Relaxed structures: P63mc CdS(10-10) on R-3m Tl2O(0001)

3 cells of CdS(10-10) on 8 of Tl2O(0001), with [0001] along [1-210]; the film is strained by +3.9% and −2.2% in the plane and −0.7% along its normal. The learned potential PET-MAD placed the film on the substrate, for up to three pairs of terminations. DFT then relaxed up to 6 Å on each side of the interface, with the rest of the substrate held and the rest of the film rigid, and the same atoms of each slab alone.

The interface (36 Cd, 32 O, 36 S and 64 Tl atoms), relaxed in r2SCAN+rVV10:
168
Lattice="7.025 0 0 0 12.1676 0 0 0 57.6" pbc="T T F"
Tl 1.756 1.011 6.776
Tl 5.268 1.011 6.776
Tl 0 4.053 6.776
Tl 3.512 4.053 6.776
Tl 1.756 7.095 6.776
Tl 5.268 7.095 6.776
Tl 0 10.136 6.776
Tl 3.512 10.136 6.776
O 1.75 3.038 8.284
O 5.263 3.038 8.284
O 3.507 6.079 8.284
O 7.019 6.079 8.284
O 1.75 9.121 8.284
O 5.263 9.121 8.284
O 3.507 12.163 8.284
O 7.019 12.163 8.284
Tl 0 2.027 9.799
Tl 3.513 2.027 9.799
Tl 1.756 5.069 9.799
Tl 5.269 5.069 9.799
Tl 0 8.111 9.799
Tl 3.513 8.111 9.799
Tl 1.756 11.153 9.799
Tl 5.269 11.153 9.799
Tl 0 0 13.14
Tl 3.513 0 13.14
Tl 1.756 3.042 13.14
Tl 5.269 3.042 13.14
Tl 0 6.084 13.14
Tl 3.513 6.084 13.14
Tl 1.756 9.126 13.14
Tl 5.269 9.126 13.14
O 0 2.028 14.655
O 3.513 2.028 14.655
O 1.756 5.07 14.655
O 5.269 5.07 14.655
O 0 8.112 14.655
O 3.513 8.112 14.655
O 1.756 11.154 14.655
O 5.269 11.154 14.655
Tl 1.756 1.014 16.165
Tl 5.269 1.014 16.165
Tl 0 4.056 16.165
Tl 3.513 4.056 16.165
Tl 1.756 7.098 16.165
Tl 5.269 7.098 16.165
Tl 0 10.14 16.165
Tl 3.513 10.14 16.165
Tl 0 0 19.513
Tl 3.513 0 19.513
Tl 1.756 3.042 19.513
Tl 5.269 3.042 19.513
Tl 0 6.084 19.513
Tl 3.513 6.084 19.513
Tl 1.756 9.126 19.513
Tl 5.269 9.126 19.513
O 0 2.028 21.022
O 3.513 2.028 21.022
O 1.756 5.07 21.022
O 5.269 5.07 21.022
O 0 8.112 21.022
O 3.513 8.112 21.022
O 1.756 11.154 21.022
O 5.269 11.154 21.022
Tl 1.756 1.014 22.537
Tl 5.269 1.014 22.537
Tl 0 4.056 22.537
Tl 3.513 4.056 22.537
Tl 1.756 7.098 22.537
Tl 5.269 7.098 22.537
Tl 0 10.14 22.537
Tl 3.513 10.14 22.537
Tl 5.274 5.015 25.826
Tl 1.783 5.097 25.83
Tl 3.528 1.991 25.898
Tl 7.019 1.988 25.871
Tl 3.54 8.135 25.901
Tl 7.016 8.143 25.869
Tl 1.751 11.172 25.93
Tl 5.251 11.171 25.97
O 0.155 4.024 27.289
O 1.766 1.071 27.38
O 3.295 4.009 27.355
O 5.351 6.838 27.358
O 1.777 7.367 27.365
O 7.021 10.166 27.445
O 5.301 1.018 27.504
O 3.423 10.176 27.474
Tl 1.74 3.026 28.831
Tl 5.261 3.173 28.842
Tl 0.112 6.064 28.803
Tl 3.519 6.084 28.942
Tl 5.241 9.03 28.888
Tl 1.734 9.183 28.896
Tl 0.009 0.034 28.951
Tl 3.525 0.039 29.021
Cd 1.019 2.138 31.735
S 5.557 2.07 31.705
S 5.478 6.161 31.678
S 5.557 10.234 31.704
Cd 1.015 10.171 31.779
Cd 0.876 6.146 32.066
S 2.108 0.075 32.769
Cd 4.701 0.07 32.925
S 2.113 4.126 32.862
Cd 4.705 4.107 32.881
S 2.111 8.168 32.872
Cd 4.699 8.203 32.892
Cd 1.206 0.072 35.186
S 5.648 4.118 35.248
S 5.666 0.06 35.272
Cd 1.176 4.118 35.252
Cd 1.175 8.188 35.26
S 5.649 8.173 35.253
S 2.133 2.098 36.435
Cd 4.706 2.087 36.427
Cd 4.706 6.143 36.427
S 2.133 6.154 36.435
S 2.133 10.21 36.435
Cd 4.706 10.199 36.427
Cd 1.193 2.09 38.798
S 5.648 2.096 38.79
Cd 1.193 6.146 38.798
S 5.648 6.151 38.79
Cd 1.193 10.201 38.798
S 5.648 10.207 38.79
S 2.133 0.07 40.005
Cd 4.706 0.059 39.997
S 2.133 4.126 40.005
Cd 4.706 4.115 39.997
S 2.133 8.182 40.005
Cd 4.706 8.171 39.997
Cd 1.193 0.062 42.368
S 5.648 0.068 42.36
Cd 1.193 4.118 42.368
S 5.648 4.124 42.36
Cd 1.193 8.174 42.368
S 5.648 8.179 42.36
S 2.133 2.098 43.575
Cd 4.706 2.087 43.567
Cd 4.706 6.143 43.567
S 2.133 6.154 43.575
S 2.133 10.21 43.575
Cd 4.706 10.199 43.567
Cd 1.193 2.09 45.938
S 5.648 2.096 45.929
Cd 1.193 6.146 45.938
S 5.648 6.151 45.929
Cd 1.193 10.201 45.938
S 5.648 10.207 45.929
Cd 4.652 0.066 47.069
Cd 4.652 4.122 47.069
Cd 4.652 8.178 47.069
S 2.095 0.064 47.169
S 2.095 4.12 47.169
S 2.095 8.176 47.169
S 5.548 0.068 49.476
S 5.548 4.124 49.476
S 5.548 8.18 49.476
Cd 1.145 0.066 49.592
Cd 1.145 4.122 49.592
Cd 1.145 8.178 49.592
Cd 4.206 2.095 50.09
Cd 4.206 6.151 50.09
Cd 4.206 10.207 50.09
S 1.917 2.094 50.835
S 1.917 6.15 50.835
S 1.917 10.206 50.835

The strained slab of P63mc CdS(10-10) alone (36 Cd and 36 S atoms), relaxed in r2SCAN+rVV10:
72
Lattice="7.025 0 0 0 12.1676 0 0 0 33.6" pbc="T T F"
S 5.438 2.092 7.149
S 5.438 10.204 7.149
S 5.439 6.15 7.151
Cd 0.703 2.096 7.894
Cd 0.703 6.152 7.894
Cd 0.703 10.209 7.895
Cd 4.661 0.064 8.387
Cd 4.663 4.121 8.388
Cd 4.662 8.176 8.386
S 2.039 0.07 8.507
S 2.042 4.125 8.506
S 2.041 8.18 8.505
S 5.609 0.061 10.815
S 5.61 4.116 10.816
S 5.61 8.171 10.814
Cd 1.141 0.067 10.912
Cd 1.142 4.123 10.911
Cd 1.142 8.179 10.911
Cd 4.71 2.086 12.043
Cd 4.71 6.141 12.043
Cd 4.71 10.197 12.043
S 2.137 2.097 12.051
S 2.137 6.153 12.051
S 2.137 10.209 12.051
Cd 1.197 2.088 14.414
S 5.652 2.094 14.406
Cd 1.197 6.144 14.414
S 5.652 6.15 14.406
Cd 1.197 10.2 14.414
S 5.652 10.206 14.406
S 2.137 0.069 15.621
Cd 4.71 0.058 15.613
S 2.137 4.125 15.621
Cd 4.71 4.114 15.613
S 2.137 8.181 15.621
Cd 4.71 8.169 15.613
Cd 1.197 0.06 17.984
S 5.652 0.066 17.976
Cd 1.197 4.116 17.984
S 5.652 4.122 17.976
Cd 1.197 8.172 17.984
S 5.652 8.178 17.976
S 2.137 2.097 19.191
Cd 4.71 2.086 19.182
Cd 4.71 6.141 19.182
S 2.137 6.153 19.191
S 2.137 10.209 19.191
Cd 4.71 10.197 19.182
S 5.652 2.094 21.545
S 5.652 6.15 21.545
S 5.652 10.206 21.545
Cd 1.197 2.088 21.553
Cd 1.197 6.144 21.553
Cd 1.197 10.2 21.553
Cd 4.656 0.065 22.684
Cd 4.656 4.121 22.684
Cd 4.656 8.177 22.684
S 2.099 0.063 22.785
S 2.099 4.119 22.785
S 2.099 8.174 22.785
S 5.552 0.067 25.092
S 5.552 4.122 25.092
S 5.552 8.178 25.092
Cd 1.149 0.065 25.208
Cd 1.149 4.12 25.208
Cd 1.149 8.176 25.208
Cd 4.21 2.094 25.706
Cd 4.21 6.149 25.706
Cd 4.21 10.205 25.706
S 1.921 2.092 26.451
S 1.921 6.148 26.451
S 1.921 10.204 26.451

The interface (36 Cd, 32 O, 36 S and 64 Tl atoms), relaxed in r2SCAN+rVV10:
168
Lattice="7.025 0 0 0 12.1676 0 0 0 57.6" pbc="T T F"
Tl 1.757 1.016 6.705
Tl 5.27 1.016 6.705
Tl 0.001 4.058 6.705
Tl 3.514 4.058 6.705
Tl 1.757 7.1 6.705
Tl 5.27 7.1 6.705
Tl 0.001 10.142 6.705
Tl 3.514 10.142 6.705
O 3.508 0.001 8.212
O 7.02 0.001 8.212
O 1.752 3.043 8.212
O 5.264 3.043 8.212
O 3.508 6.085 8.212
O 7.02 6.085 8.212
O 1.752 9.127 8.212
O 5.264 9.127 8.212
Tl 0.001 2.033 9.729
Tl 3.514 2.033 9.729
Tl 1.757 5.074 9.729
Tl 5.27 5.074 9.729
Tl 0.001 8.116 9.729
Tl 3.514 8.116 9.729
Tl 1.757 11.158 9.729
Tl 5.27 11.158 9.729
Tl 1.756 1.014 13.161
Tl 5.269 1.014 13.161
Tl 0 4.056 13.161
Tl 3.513 4.056 13.161
Tl 1.756 7.098 13.161
Tl 5.269 7.098 13.161
Tl 0 10.14 13.161
Tl 3.513 10.14 13.161
O 0 0 14.671
O 3.513 0 14.671
O 1.756 3.042 14.671
O 5.269 3.042 14.671
O 0 6.084 14.671
O 3.513 6.084 14.671
O 1.756 9.126 14.671
O 5.269 9.126 14.671
Tl 0 2.028 16.186
Tl 3.513 2.028 16.186
Tl 1.756 5.07 16.186
Tl 5.269 5.07 16.186
Tl 0 8.112 16.186
Tl 3.513 8.112 16.186
Tl 1.756 11.154 16.186
Tl 5.269 11.154 16.186
Tl 0 0 19.522
Tl 3.513 0 19.522
Tl 1.756 3.042 19.522
Tl 5.269 3.042 19.522
Tl 0 6.084 19.522
Tl 3.513 6.084 19.522
Tl 1.756 9.126 19.522
Tl 5.269 9.126 19.522
O 0 2.028 21.037
O 3.513 2.028 21.037
O 1.756 5.07 21.037
O 5.269 5.07 21.037
O 0 8.112 21.037
O 3.513 8.112 21.037
O 1.756 11.154 21.037
O 5.269 11.154 21.037
Tl 1.756 1.014 22.547
Tl 5.269 1.014 22.547
Tl 0 4.056 22.547
Tl 3.513 4.056 22.547
Tl 1.756 7.098 22.547
Tl 5.269 7.098 22.547
Tl 0 10.14 22.547
Tl 3.513 10.14 22.547
Tl 0.015 0.062 25.945
Tl 0.015 6.068 25.945
Tl 5.299 9.094 25.893
Tl 1.808 9.181 25.903
Tl 3.563 0.051 25.978
Tl 1.772 3.084 26.013
Tl 3.553 6.071 25.973
Tl 5.272 3.081 26.052
O 1.789 5.155 27.449
O 0.177 8.113 27.352
O 3.322 8.095 27.422
O 5.378 10.919 27.419
O 1.801 11.46 27.442
O 0.013 2.088 27.53
O 3.45 2.096 27.555
O 5.324 5.109 27.576
Tl 1.764 7.111 28.902
Tl 5.286 7.263 28.912
Tl 0.137 10.149 28.874
Tl 5.264 0.942 28.966
Tl 1.757 1.102 28.977
Tl 0.031 4.122 29.026
Tl 3.546 10.169 29.017
Tl 3.547 4.128 29.097
S 5.495 10.245 31.75
Cd 1.037 2.083 31.849
S 5.578 2.153 31.774
Cd 1.032 6.216 31.806
S 5.572 6.153 31.774
Cd 0.894 10.226 32.129
S 2.126 4.156 32.839
S 2.128 0.08 32.942
S 2.127 8.205 32.93
Cd 4.717 0.122 32.962
Cd 4.718 4.155 32.997
Cd 4.719 8.19 32.951
Cd 1.192 0.103 35.331
S 5.666 0.088 35.322
S 5.684 4.143 35.342
Cd 1.223 4.154 35.257
Cd 1.193 8.201 35.323
S 5.664 8.201 35.316
S 2.15 2.125 36.506
Cd 4.723 2.114 36.497
S 2.15 6.181 36.506
Cd 4.723 6.17 36.497
S 2.15 10.237 36.506
Cd 4.723 10.226 36.497
Cd 1.21 2.116 38.868
S 5.665 2.122 38.86
Cd 1.21 6.172 38.868
S 5.665 6.178 38.86
Cd 1.21 10.228 38.868
S 5.665 10.234 38.86
S 2.15 0.097 40.075
Cd 4.723 0.086 40.067
Cd 4.723 4.142 40.067
S 2.15 4.153 40.075
S 2.15 8.209 40.075
Cd 4.723 8.198 40.067
Cd 1.21 0.088 42.438
S 5.665 0.094 42.43
Cd 1.21 4.144 42.438
S 5.665 4.15 42.43
Cd 1.21 8.2 42.438
S 5.665 8.206 42.43
S 2.15 2.125 43.645
Cd 4.723 2.114 43.637
S 2.15 6.181 43.645
Cd 4.723 6.17 43.637
S 2.15 10.237 43.645
Cd 4.723 10.226 43.637
Cd 1.21 2.116 46.008
S 5.665 2.122 46
Cd 1.21 6.172 46.008
S 5.665 6.178 46
Cd 1.21 10.228 46.008
S 5.665 10.234 46
Cd 4.669 0.093 47.139
Cd 4.669 4.149 47.139
Cd 4.669 8.205 47.139
S 2.112 0.091 47.239
S 2.112 4.147 47.239
S 2.112 8.202 47.239
S 5.565 0.095 49.546
S 5.565 4.151 49.546
S 5.565 8.206 49.546
Cd 1.162 0.093 49.662
Cd 1.162 4.148 49.662
Cd 1.162 8.204 49.662
Cd 4.223 2.122 50.16
Cd 4.223 6.178 50.16
Cd 4.223 10.233 50.16
S 1.934 2.12 50.906
S 1.934 6.176 50.906
S 1.934 10.232 50.906
